Relaxed structures from a DFT study of these cases:
- an N vacancy with added S near the interface of Si3N4 on Si(001)
- an N vacancy near the interface of Si3N4 on Si(001)

They can include metastable forms and reference structures, such as a clean host or a free molecule. Learned potentials proposed many of the starting structures, and made any amorphous part.

A periodic cell (H18N71SSi163, charge -1), relaxed in HSE06:
253
Lattice="11.5491 0 0 0 11.5491 0 0.5542 0.4135 28.1478" pbc="T T T"
N 6.85 3.522 0.033
Si 6.552 8.936 0.026
N 11.396 4.997 0.09
N 6.55 10.622 0.128
H 0.057 5.979 0.208
N 4.027 3.936 0.46
N 4.15 0.226 0.574
Si 9.701 0.445 0.796
Si 9.918 4.539 0.974
Si 9.707 8.46 0.965
Si 2.472 3.458 1.131
Si 5.627 3.796 1.208
Si 2.543 11.521 1.232
Si 2.822 7.725 1.346
Si 5.638 11.405 1.405
Si 5.213 7.832 1.556
Si 9.962 2.358 2.212
Si 2.126 5.661 2.341
Si 9.773 6.379 2.367
Si 5.884 5.803 2.506
Si 9.629 10.199 2.481
Si 5.986 1.913 2.569
Si 2.172 9.643 2.582
Si 2.268 1.809 2.698
Si 5.716 9.678 2.932
Si 8.033 2.162 3.717
Si 0.189 6.059 3.696
Si 0.203 2.152 3.779
Si 7.878 6.049 3.766
Si 0.104 9.886 3.763
Si 3.968 5.775 3.885
Si 7.827 9.85 3.954
Si 4.147 1.936 4.052
Si 3.845 9.742 4.226
Si 0.195 4.113 5.102
Si 7.937 4.08 5.112
Si 0.179 7.93 5.137
Si 0.176 0.231 5.185
Si 7.902 0.276 5.221
Si 7.862 7.887 5.237
Si 4.057 3.933 5.301
Si 3.959 7.704 5.317
Si 4.013 0.132 5.494
Si 9.843 4.063 6.505
Si 9.822 7.867 6.547
Si 9.824 0.192 6.588
Si 2.074 4.04 6.562
Si 6.032 4.04 6.559
Si 5.943 7.847 6.598
Si 2.033 7.854 6.614
Si 2.021 0.214 6.685
Si 6.024 0.198 6.68
Si 9.834 2.16 7.907
Si 9.837 5.951 7.922
Si 9.828 9.786 7.937
Si 2.055 2.164 7.985
Si 5.996 2.157 7.979
Si 2.074 5.941 7.962
Si 5.989 5.942 7.959
Si 2.084 9.781 7.971
Si 5.992 9.77 7.969
Si 4.027 2.167 9.293
Si 7.936 2.162 9.307
Si 11.704 2.164 9.347
Si 11.728 5.944 9.335
Si 4.032 5.97 9.289
Si 7.921 5.954 9.3
Si 0.184 9.765 9.347
Si 4.039 9.792 9.3
Si 7.914 9.767 9.325
Si 4.04 0.201 10.596
Si 7.923 0.206 10.604
Si 11.737 0.194 10.629
Si 4.029 4.08 10.682
Si 7.911 4.073 10.706
Si 11.739 4.073 10.742
Si 7.933 7.84 10.701
Si 11.75 7.837 10.736
Si 4.047 7.869 10.694
Si 5.979 0.242 11.919
Si 2.127 0.226 11.959
Si 5.953 4.083 12.04
Si 5.995 7.85 12.043
Si 9.827 11.697 11.98
Si 2.138 4.098 12.093
Si 9.821 4.085 12.093
Si 9.83 7.822 12.11
Si 2.139 7.859 12.106
Si 6.075 9.868 13.237
Si 5.914 2.131 13.336
Si 9.833 2.082 13.29
Si 2.104 9.877 13.33
Si 2.176 2.126 13.358
Si 9.843 9.793 13.381
Si 5.956 5.954 13.494
Si 9.827 5.944 13.575
Si 2.174 5.963 13.578
Si 4.136 9.999 14.48
Si 7.887 2.003 14.563
Si 11.763 2.054 14.616
Si 7.914 9.788 14.713
Si 4.044 2.215 14.811
Si 11.754 9.845 14.754
Si 7.843 5.861 14.912
Si 4.116 6.006 15.013
Si 11.783 5.965 14.957
Si 4.148 8.253 15.948
Si 7.976 11.748 16.027
Si 4.108 11.754 16.02
Si 11.68 0.252 16.099
Si 7.884 3.745 16.077
Si 11.721 3.847 16.092
Si 7.794 7.885 16.137
Si 11.853 7.998 16.234
Si 4.086 3.998 16.459
H 9.629 9.796 17.157
Si 9.808 3.17 17.301
Si 9.757 8.302 17.309
Si 2.134 11.671 17.288
Si 2.369 8.651 17.386
Si 6.074 11.706 17.376
Si 9.819 0.714 17.485
Si 5.92 8.541 17.459
Si 6.172 3.244 17.647
Si 1.978 3.701 17.594
N 6.106 10.137 18.169
N 2.103 10.202 18.229
N 6.267 1.573 18.447
S 2.674 1.844 18.491
N 2.763 7.395 18.522
N 5.636 7.371 18.713
N 9.748 4.061 18.842
H 6.372 6.678 18.808
H 11.592 7.213 18.879
H 6.848 10.085 18.88
N 6.627 4.34 18.965
N 1.301 4.579 18.983
Si 4.167 6.833 19.401
N 3.991 5.101 19.453
Si 1.352 7.37 19.541
N 11.063 9.821 19.514
Si 9.777 8.646 19.624
Si 9.874 11.107 19.615
Si 8.205 4.069 19.69
Si 11.285 4.182 19.723
Si 1.179 10.23 19.765
N 8.636 9.937 20.085
Si 11.872 1.054 20.155
Si 6.396 1.692 20.216
Si 5.341 4.293 20.203
Si 2.436 4.95 20.289
N 11.805 2.749 20.532
N 1.672 8.784 20.49
N 7.798 2.626 20.632
N 5.097 2.701 20.728
N 1.729 6.391 20.845
N 10.336 0.526 20.919
H 3.955 10.245 20.917
N 9.275 7.696 21.012
N 1.501 11.481 20.951
N 8.378 5.035 21.115
H 6.062 8.619 21.115
H 9.722 1.274 21.224
N 10.955 5.006 21.249
N 4.148 7.184 21.176
N 5.982 0.548 21.503
Si 2.578 7.794 21.512
H 6.497 5.786 21.604
Si 8.306 9.145 21.605
N 5.754 5.103 21.672
Si 9.612 6.104 21.697
N 3.052 4.379 21.811
N 6.581 9.18 21.788
N 3.972 10.396 21.925
Si 11.203 3.408 21.981
Si 8.255 3.586 22.02
Si 4.873 1.77 22.163
Si 4.255 5.715 22.201
Si 5.684 10.562 22.302
Si 2.619 11.46 22.277
N 3.171 1.559 22.386
N 9.731 2.793 22.431
H 11.568 8.742 22.458
Si 2.49 3.085 22.816
H 10.971 11.548 22.814
N 11.3 7.962 23.044
N 2.407 8.11 23.113
N 0.798 2.999 23.159
N 8.942 9.506 23.235
N 9.302 6.383 23.437
N 7.945 3.798 23.741
N 5.431 2.014 23.823
Si 9.811 8.065 23.823
N 10.876 11.495 23.835
N 8.208 0.931 23.884
Si 9.068 2.413 23.939
N 4.205 5.94 23.912
Si 1.105 7.433 23.915
N 2.109 10.845 23.879
N 6.042 10.811 24.017
N 1.362 5.791 24.075
Si 9.218 11.057 24.178
H 4.415 7.918 24.268
Si 2.657 9.252 24.34
N 3.053 3.512 24.365
Si 6.574 0.866 24.454
H 0.587 5.27 24.463
Si 8.385 5.311 24.489
Si 2.815 5.189 24.733
N 4.285 8.812 24.729
Si 11.974 2.736 24.802
Si 0.777 11.527 24.789
N 7.035 6.283 24.898
Si 5.481 5.627 25.01
N 10.27 2.512 25.077
Si 4.442 2.777 25.056
N 1.39 8.419 25.328
Si 5.549 9.761 25.297
N 1.265 1.484 25.537
N 10.089 8.386 25.554
N 5.209 4.125 25.778
N 11.95 4.082 25.869
N 8.789 10.818 25.86
N 9.113 4.877 26.026
N 6.565 0.998 26.2
Si 10.318 3.724 26.248
N 11.874 10.703 26.165
N 3.908 1.713 26.309
N 6.974 8.822 26.295
Si 11.65 9.027 26.258
Si 6.757 7.056 26.448
Si 8.813 9.209 26.352
N 2.803 5.327 26.478
N 4.758 10.563 26.547
N 5.183 6.499 26.565
Si 2.289 1.706 26.93
Si 5.027 0.625 27
H 4.024 10.033 26.993
Si 7.992 11.921 27.032
Si 1.409 4.558 27.139
Si 4.426 5.047 27.058
H 10.293 3.256 27.638
Si 8.572 5.072 27.683
N 7.773 6.569 27.703
Si 11.988 11.06 27.833
N 9.023 1.313 27.904
N 2.051 3.173 27.931
N 11.596 9.234 28.033
N 2.023 11.88 28.001
H 7.74 2.969 28.122
H 8.372 7.304 28.069
H 2.995 8.325 28.065
N 8.834 8.982 28.063

A periodic cell (H18N71SSi163, charge +1), relaxed in r2SCAN:
253
Lattice="11.5491 0 0 0 11.5491 0 0.5542 0.4135 28.1478" pbc="T T T"
N 6.85 3.51 0.03
N 11.4 4.999 0.067
Si 6.561 8.932 0.051
N 6.562 10.622 0.127
H 0.094 5.971 0.22
N 4.03 3.916 0.463
N 4.16 0.212 0.573
Si 9.712 0.44 0.799
Si 9.93 4.533 0.973
Si 9.709 8.444 0.99
Si 2.47 3.447 1.136
Si 5.632 3.789 1.215
Si 2.552 11.511 1.24
Si 2.808 7.727 1.326
Si 5.649 11.407 1.413
Si 5.202 7.83 1.551
Si 9.966 2.361 2.215
Si 2.119 5.665 2.334
Si 9.765 6.372 2.371
Si 5.879 5.805 2.505
Si 9.62 10.2 2.484
Si 5.989 1.916 2.58
Si 2.162 9.639 2.58
Si 2.263 1.805 2.704
Si 5.713 9.678 2.932
Si 8.033 2.178 3.722
Si 0.182 6.07 3.694
Si 0.199 2.165 3.785
Si 7.867 6.059 3.767
Si 0.094 9.903 3.76
Si 3.958 5.786 3.881
Si 7.818 9.864 3.957
Si 4.141 1.949 4.053
Si 3.837 9.752 4.221
Si 0.179 4.132 5.106
Si 7.924 4.099 5.116
Si 0.165 7.948 5.129
Si 0.162 0.247 5.185
Si 7.889 0.293 5.221
Si 7.851 7.902 5.237
Si 4.042 3.949 5.299
Si 3.948 7.718 5.314
Si 4 0.144 5.489
Si 9.823 4.098 6.514
Si 9.812 7.896 6.541
Si 9.809 0.219 6.589
Si 2.058 4.065 6.559
Si 6.014 4.066 6.559
Si 2.017 7.88 6.603
Si 5.928 7.869 6.595
Si 2.007 0.237 6.679
Si 6.008 0.222 6.676
Si 9.809 2.19 7.908
Si 9.814 5.998 7.93
Si 9.812 9.814 7.932
Si 2.033 2.189 7.977
Si 5.972 2.183 7.974
Si 2.051 5.973 7.952
Si 5.964 5.97 7.96
Si 2.065 9.806 7.961
Si 5.971 9.796 7.962
Si 4.002 2.202 9.285
Si 7.907 2.2 9.305
Si 11.682 2.201 9.34
Si 4.001 6.013 9.284
Si 7.89 6.016 9.305
Si 11.711 5.987 9.333
Si 4.016 9.827 9.289
Si 7.893 9.804 9.313
Si 11.717 9.801 9.338
Si 4.012 0.235 10.584
Si 7.895 0.236 10.595
Si 11.715 0.231 10.617
Si 3.997 4.121 10.667
Si 7.9 4.126 10.688
Si 11.717 4.115 10.731
Si 4.006 7.915 10.692
Si 7.872 7.908 10.72
Si 11.723 7.882 10.734
Si 5.947 0.29 11.905
Si 9.802 0.175 11.962
Si 2.102 0.271 11.951
Si 5.935 4.181 11.994
Si 2.111 4.146 12.086
Si 9.805 4.12 12.084
Si 2.108 7.918 12.116
Si 9.791 7.853 12.089
Si 5.918 7.952 12.079
Si 5.942 2.22 13.248
Si 9.841 2.106 13.268
Si 2.171 2.17 13.35
Si 2.029 9.943 13.347
Si 5.934 9.984 13.318
Si 9.778 9.816 13.354
Si 5.924 6.03 13.484
Si 2.142 6.013 13.573
Si 9.792 5.984 13.559
Si 7.88 2.064 14.516
Si 11.764 2.063 14.617
Si 3.965 10.178 14.629
Si 4.104 2.417 14.708
Si 7.844 9.784 14.679
Si 11.672 9.824 14.748
Si 7.812 5.91 14.895
Si 11.746 5.995 14.937
Si 4.086 6.143 14.998
Si 7.851 11.762 15.914
Si 7.908 3.794 16.044
Si 4.076 8.364 16.009
Si 4.171 0.563 16.088
Si 11.709 3.874 16.055
Si 7.733 7.912 16.143
Si 11.496 11.774 16.055
Si 11.803 7.999 16.25
Si 4.175 4.141 16.405
H 9.586 9.782 17.212
Si 9.809 3.169 17.273
Si 9.705 8.284 17.313
Si 9.597 0.703 17.386
Si 2.042 3.749 17.44
Si 2.283 8.686 17.442
Si 6.076 11.762 17.394
Si 5.878 8.593 17.479
Si 6.241 3.29 17.632
S 2.902 1.586 17.829
Si 1.244 11.759 17.964
N 6.053 10.198 18.185
N 6.317 1.609 18.439
N 1.946 10.197 18.357
N 2.736 7.407 18.554
N 5.617 7.424 18.739
N 9.809 4.002 18.844
N 1.409 4.403 18.948
H 6.397 6.788 18.884
H 11.577 7.073 18.896
H 6.759 10.141 18.934
N 6.695 4.354 18.964
N 4.054 5.081 19.426
Si 4.166 6.826 19.413
Si 9.755 11.052 19.545
Si 1.332 7.248 19.564
Si 9.736 8.605 19.627
N 11.012 9.823 19.559
Si 8.259 4.044 19.693
Si 11.349 4.114 19.708
Si 1.131 10.048 19.931
N 8.574 9.9 20.083
Si 0.411 1.02 20.237
Si 6.43 1.67 20.217
Si 5.407 4.284 20.194
Si 2.528 4.832 20.267
N 11.919 2.694 20.54
N 7.839 2.591 20.62
N 1.561 8.617 20.606
N 10.34 0.591 20.68
N 5.128 2.685 20.706
N 1.762 6.24 20.821
H 3.978 10.245 20.887
H 9.764 1.383 20.958
N 9.281 7.66 21.01
N 1.459 11.392 21.013
N 8.431 4.997 21.116
H 6.061 8.585 21.102
N 11.002 4.945 21.222
N 4.146 7.132 21.192
N 5.993 0.507 21.477
H 6.542 5.783 21.617
Si 2.559 7.646 21.567
Si 8.293 9.098 21.633
N 5.81 5.085 21.668
Si 9.653 6.067 21.704
N 3.127 4.301 21.804
N 6.571 9.12 21.803
N 3.978 10.352 21.904
Si 11.251 3.372 21.991
Si 8.296 3.546 22.02
Si 4.895 1.744 22.147
Si 4.306 5.661 22.22
Si 5.69 10.521 22.306
Si 2.649 11.405 22.32
N 3.184 1.509 22.355
N 9.777 2.737 22.407
H 11.597 8.732 22.528
Si 2.525 3.038 22.829
H 11.031 11.447 22.818
N 11.313 7.917 23.06
N 2.417 8.031 23.148
N 0.833 2.95 23.162
N 8.956 9.464 23.235
N 9.337 6.334 23.438
N 7.982 3.751 23.728
N 5.449 1.989 23.804
N 10.901 11.437 23.83
N 8.226 0.887 23.853
Si 9.101 2.36 23.925
N 4.232 5.895 23.915
Si 9.827 8.021 23.851
N 2.129 10.782 23.891
Si 1.105 7.378 23.958
N 6.047 10.783 24.008
N 1.37 5.732 24.06
Si 9.23 11.02 24.182
H 4.458 7.875 24.26
Si 6.591 0.838 24.445
N 3.08 3.476 24.368
Si 2.679 9.182 24.371
H 0.607 5.206 24.477
Si 8.405 5.266 24.496
Si 2.833 5.153 24.735
N 4.315 8.767 24.722
Si 11.993 2.695 24.81
Si 0.799 11.483 24.808
N 7.062 6.257 24.885
Si 5.513 5.593 25.019
N 10.29 2.457 25.073
Si 4.472 2.749 25.063
Si 5.567 9.728 25.302
N 1.402 8.368 25.361
N 1.293 1.443 25.529
N 10.098 8.352 25.572
N 5.241 4.093 25.785
N 11.961 4.045 25.864
N 8.809 10.796 25.859
N 9.123 4.822 26.024
N 6.582 0.977 26.185
N 11.889 10.665 26.179
N 3.926 1.689 26.306
Si 10.329 3.671 26.252
N 6.987 8.804 26.287
Si 11.663 8.988 26.296
Si 6.779 7.038 26.445
Si 8.82 9.187 26.366
N 2.818 5.304 26.47
N 4.76 10.543 26.535
N 5.206 6.475 26.563
Si 2.307 1.683 26.935
Si 5.042 0.602 27.001
H 4.056 10.001 27.018
Si 8.009 11.911 27.03
Si 1.417 4.541 27.136
Si 4.443 5.026 27.063
H 10.331 3.227 27.643
Si 8.588 5.046 27.686
N 7.806 6.552 27.686
N 9.045 1.31 27.886
N 2.057 3.155 27.925
Si 12.003 11.041 27.851
H 2.987 8.335 28.043
N 2.04 11.859 28.001
H 7.733 2.953 28.121
H 8.39 7.284 28.08
N 8.84 8.976 28.077
N 11.607 9.206 28.061

A periodic cell (H18N71SSi163, net moment 1 μB), relaxed in r2SCAN:
253
Lattice="11.5491 0 0 0 11.5491 0 0.5542 0.4135 28.1478" pbc="T T T"
N 6.855 3.529 0.032
N 11.395 5.036 0.107
Si 6.553 8.949 0.053
N 6.547 10.636 0.132
H 0.094 6.003 0.279
N 4.032 3.93 0.47
N 4.152 0.227 0.582
Si 9.706 0.453 0.806
Si 9.915 4.563 0.989
Si 9.708 8.461 0.983
Si 2.474 3.461 1.151
Si 5.635 3.796 1.217
Si 2.545 11.524 1.246
Si 2.813 7.725 1.328
Si 5.64 11.415 1.42
Si 5.206 7.832 1.554
Si 9.966 2.369 2.217
Si 2.124 5.665 2.345
Si 9.765 6.391 2.387
Si 5.883 5.806 2.51
Si 9.626 10.203 2.49
Si 5.993 1.917 2.579
Si 2.164 9.637 2.577
Si 2.269 1.808 2.711
Si 5.715 9.677 2.935
Si 8.038 2.162 3.722
Si 0.187 6.058 3.701
Si 0.203 2.149 3.785
Si 7.87 6.048 3.776
Si 0.101 9.883 3.765
Si 3.966 5.772 3.889
Si 7.823 9.846 3.957
Si 4.149 1.932 4.056
Si 3.839 9.733 4.223
Si 0.194 4.109 5.104
Si 7.936 4.076 5.114
Si 0.177 7.927 5.14
Si 0.175 0.225 5.186
Si 7.9 0.271 5.222
Si 7.858 7.885 5.243
Si 4.055 3.927 5.301
Si 3.956 7.699 5.319
Si 4.012 0.123 5.491
Si 9.842 4.055 6.504
Si 9.82 7.859 6.547
Si 9.822 0.181 6.588
Si 2.073 4.031 6.561
Si 6.03 4.031 6.556
Si 2.03 7.846 6.614
Si 5.939 7.84 6.599
Si 2.021 0.204 6.683
Si 6.021 0.188 6.677
Si 9.831 2.15 7.904
Si 9.835 5.942 7.918
Si 9.826 9.775 7.936
Si 5.992 2.146 7.973
Si 2.054 2.153 7.981
Si 2.072 5.93 7.957
Si 5.986 5.93 7.953
Si 2.082 9.771 7.969
Si 5.988 9.761 7.966
Si 7.932 2.147 9.3
Si 4.026 2.153 9.287
Si 11.702 2.15 9.341
Si 7.917 5.939 9.29
Si 11.727 5.929 9.328
Si 4.03 5.955 9.281
Si 4.037 9.78 9.295
Si 7.909 9.752 9.32
Si 11.732 9.751 9.342
Si 4.04 0.187 10.59
Si 7.919 0.19 10.595
Si 11.736 0.178 10.621
Si 4.026 4.066 10.673
Si 7.908 4.058 10.695
Si 11.736 4.059 10.733
Si 7.922 7.821 10.689
Si 11.748 7.82 10.726
Si 4.047 7.853 10.683
Si 2.126 0.209 11.95
Si 5.979 0.223 11.913
Si 5.951 4.07 12.027
Si 5.988 7.826 12.038
Si 9.823 11.679 11.968
Si 2.136 4.08 12.081
Si 9.817 4.066 12.079
Si 2.14 7.837 12.092
Si 9.821 7.797 12.087
Si 6.068 9.845 13.227
Si 2.173 2.108 13.346
Si 5.913 2.118 13.319
Si 9.833 2.064 13.275
Si 2.107 9.854 13.311
Si 9.834 9.763 13.352
Si 5.946 5.93 13.494
Si 2.172 5.941 13.565
Si 9.815 5.927 13.556
Si 7.885 2.003 14.546
Si 4.132 9.961 14.474
Si 11.762 2.04 14.601
Si 7.914 9.75 14.694
Si 11.745 9.796 14.713
Si 4.045 2.2 14.792
Si 7.838 5.847 14.901
Si 11.773 5.946 14.925
Si 4.104 5.971 15.017
Si 4.157 8.216 15.945
Si 4.143 11.737 15.99
Si 7.946 11.724 15.981
Si 11.693 11.746 16.037
Si 7.88 3.741 16.069
Si 11.711 3.848 16.067
Si 7.79 7.86 16.14
Si 11.854 7.963 16.21
Si 4.077 3.954 16.467
H 9.643 9.775 17.135
Si 2.163 11.6 17.212
Si 9.808 3.177 17.283
Si 9.766 8.283 17.288
Si 9.78 0.719 17.378
Si 2.369 8.588 17.365
Si 6.078 11.687 17.386
Si 5.922 8.518 17.463
Si 6.179 3.232 17.644
Si 1.94 3.647 17.579
N 6.092 10.119 18.18
N 2.117 10.156 18.209
N 6.272 1.554 18.453
S 2.304 1.73 18.545
N 2.763 7.351 18.522
N 5.649 7.357 18.73
H 6.39 6.667 18.827
N 9.771 4.014 18.86
H 11.583 7.156 18.894
H 6.828 10.069 18.899
N 6.643 4.324 18.963
N 1.312 4.537 18.99
Si 4.177 6.808 19.406
N 4.007 5.077 19.451
Si 1.352 7.284 19.537
N 11.093 9.902 19.467
Si 9.861 11.131 19.527
Si 9.804 8.677 19.59
Si 8.217 4.056 19.691
Si 11.298 4.164 19.749
Si 1.225 10.131 19.747
N 8.657 9.976 20.044
Si 6.401 1.679 20.226
Si 5.359 4.285 20.203
Si 2.463 4.894 20.295
N 1.642 8.709 20.493
N 7.812 2.613 20.647
N 5.099 2.695 20.72
N 11.866 2.8 20.654
N 10.303 0.612 20.778
N 1.742 6.33 20.851
H 3.973 10.26 20.896
N 1.515 11.415 20.884
H 9.654 1.375 20.976
N 9.289 7.737 20.979
H 6.085 8.655 21.046
Si 11.898 1.142 21.105
N 8.376 5.047 21.1
N 10.945 5.073 21.234
N 4.151 7.168 21.182
N 5.975 0.544 21.507
Si 2.572 7.74 21.525
H 6.501 5.798 21.601
Si 8.317 9.178 21.582
N 5.774 5.097 21.675
Si 9.592 6.143 21.678
N 6.592 9.194 21.748
N 3.087 4.361 21.828
N 3.97 10.39 21.91
Si 8.249 3.608 22.031
Si 11.21 3.554 22.064
Si 4.86 1.775 22.162
Si 4.277 5.704 22.221
Si 5.686 10.557 22.304
Si 2.624 11.445 22.284
N 3.141 1.56 22.378
N 9.751 2.85 22.449
H 11.577 8.771 22.485
Si 2.49 3.104 22.854
H 10.996 11.479 22.877
N 11.296 7.975 23.048
N 2.399 8.101 23.113
N 0.802 3.139 23.235
N 8.94 9.527 23.216
N 9.286 6.406 23.419
N 7.928 3.814 23.748
N 5.419 2.017 23.821
Si 9.806 8.084 23.828
N 8.207 0.947 23.87
Si 9.065 2.433 23.947
N 4.211 5.946 23.924
Si 1.096 7.437 23.93
N 2.098 10.834 23.867
N 10.863 11.463 23.886
N 6.045 10.811 24.013
N 1.355 5.798 24.097
Si 9.195 11.064 24.192
H 4.432 7.916 24.252
Si 2.661 9.239 24.346
N 3.071 3.526 24.389
Si 6.571 0.874 24.452
H 0.588 5.284 24.521
Si 8.376 5.334 24.492
N 4.294 8.81 24.715
Si 11.964 2.761 24.846
Si 2.816 5.204 24.754
Si 0.785 11.535 24.811
N 7.032 6.314 24.897
Si 5.489 5.638 25.026
N 10.259 2.514 25.096
Si 4.456 2.791 25.076
N 1.393 8.422 25.338
Si 5.549 9.762 25.302
N 1.272 1.497 25.538
N 10.086 8.399 25.557
N 5.232 4.135 25.796
N 11.932 4.094 25.918
N 8.777 10.826 25.866
N 9.106 4.895 26.023
N 6.563 1.009 26.197
N 11.897 10.706 26.186
N 3.911 1.73 26.323
Si 10.295 3.731 26.268
N 6.97 8.836 26.3
Si 11.657 9.029 26.278
Si 8.809 9.217 26.366
N 2.805 5.337 26.495
Si 6.755 7.075 26.459
N 4.738 10.578 26.532
N 5.182 6.513 26.58
Si 2.291 1.721 26.947
Si 5.024 0.634 27.008
H 4.026 10.037 27.006
Si 7.988 11.934 27.039
Si 4.433 5.056 27.077
Si 1.406 4.582 27.17
H 10.243 3.263 27.651
Si 8.575 5.088 27.692
N 7.775 6.583 27.707
N 9.031 1.319 27.904
N 2.045 3.185 27.948
Si 11.998 11.064 27.856
H 2.988 8.323 28.045
N 2.031 11.89 28.009
H 7.749 2.975 28.123
H 8.369 7.313 28.09
N 8.836 8.997 28.076
N 11.6 9.228 28.05
